Relaxed structures from a DFT study of the etch step *Al + *OH + HF(g) + NH3(g) → *Al-F + H2O(g) + NH3(g) (HF turning OH into H2O, with NH3 as the proton's relay) on amorphous Al2O3 with 7.2 OH per nm²

They can include metastable forms and reference structures, such as a clean host or a free molecule. Learned potentials proposed many of the starting structures, and made any amorphous part.

A slab (Al36FH13O60), relaxed in r2SCAN+rVV10 with the first 52 atoms held:
110
Lattice="10.3634 0 0 -0.0736 10.699 0 0 0 27.5" pbc="T T F"
H 0.559 4.656 6
H 9.607 0.713 6.199
H 5.632 10.403 6.731
O 0.467 5.129 6.829
O 9.748 10.666 6.761
H 9.216 6.821 7.071
O 5.081 10.394 7.52
H 5.85 3.325 7.611
H 1.074 0.032 7.696
O 8.667 6.339 7.703
O 9.895 2.857 7.856
O 7.309 9.059 7.923
O 7.394 1.112 8.008
O 5.21 2.731 8.013
O 2.407 3.369 8.13
Al 9.449 4.684 8.081
Al 1.776 5.05 8.104
O 2.843 6.349 8.106
Al 8.641 10.293 8.097
O 1.708 0.529 8.281
Al 1.059 2.227 8.485
Al 5.694 1.061 8.626
O 7.882 4.029 8.639
O 9.609 8.793 8.656
Al 8.473 2.212 8.85
Al 5.698 9.097 8.78
Al 8.071 7.672 8.858
O 3.776 9.044 9.201
Al 3.864 3.176 9.336
O 0.419 4.942 9.326
O 9.387 0.712 9.424
Al 3.141 7.388 9.432
O 4.031 1.361 9.509
O 6.329 7.542 9.528
Al 2.936 10.63 9.5
O 5.972 10.427 9.972
Al 6.879 4.149 10.114
O 0.801 2.328 10.245
O 5.134 4.168 10.174
Al 10.305 8.272 10.16
O 1.593 7.613 10.329
O 9.011 7.104 10.36
O 7.605 2.534 10.503
O 2.728 4.054 10.619
Al 0.226 0.58 10.739
O 4.096 6.629 10.674
Al 0.954 4.024 10.781
O 1.936 10.629 10.955
O 7.274 5.504 11.122
Al 5.875 6.843 11.183
O 9.971 9.604 11.252
Al 4.009 4.947 11.604
Al 5.887 10.122 11.642
Al 8.892 5.934 11.701
O 10.055 4.544 11.955
Al 8.016 1.816 12.088
Al 1.986 7.266 12.084
O 9.747 1.332 12.212
O 6.37 8.449 12.192
O 4.388 10.535 12.5
O 6.892 0.551 12.575
O 2.476 5.649 12.569
O 5.235 5.97 12.62
O 0.264 7.422 12.662
Al 2.552 10.393 12.688
O 4.511 3.568 12.77
Al 10.092 9.123 12.897
O 2.734 8.531 13.063
O 7.631 3.119 13.183
O 2.304 1.427 13.319
O 8.609 5.926 13.51
O 0.879 10.222 13.53
Al 0.403 1.203 13.709
Al 3.489 2.586 13.829
Al 6.01 3.334 13.781
Al 9.675 4.364 13.811
Al 7.06 8.507 13.873
Al 5.339 0.232 14.046
O 8.811 8.62 13.962
Al 2.263 5.353 14.314
Al 5.127 6.14 14.325
O 0.292 2.908 14.37
O 5.069 1.912 14.498
O 0.545 5.514 14.528
Al 9.955 7.039 14.462
H 1.252 3.251 14.682
O 2.604 3.729 14.787
O 6.486 7.145 14.805
O 6.616 9.993 14.787
O 9.406 0.905 14.923
O 6.044 4.714 14.917
O 3.489 6.564 14.878
Al 2.843 8.331 14.934
O 3.878 9.99 14.906
Al 7.639 5.629 15.095
O 0.979 8.043 15.174
O 8.651 4.137 15.343
Al 8.042 10.65 15.656
Al 9.18 2.511 15.823
O 8.85 6.741 15.939
H 3.88 10.06 15.878
H 0.833 8.361 16.073
H 8.567 7.583 16.349
O 7.626 1.568 16.358
O 3.008 8.614 16.688
O 8.48 9.41 16.789
H 6.95 1.819 16.986
F 10.131 2.509 17.189
H 3.025 7.876 17.295
H 8.916 9.648 17.608
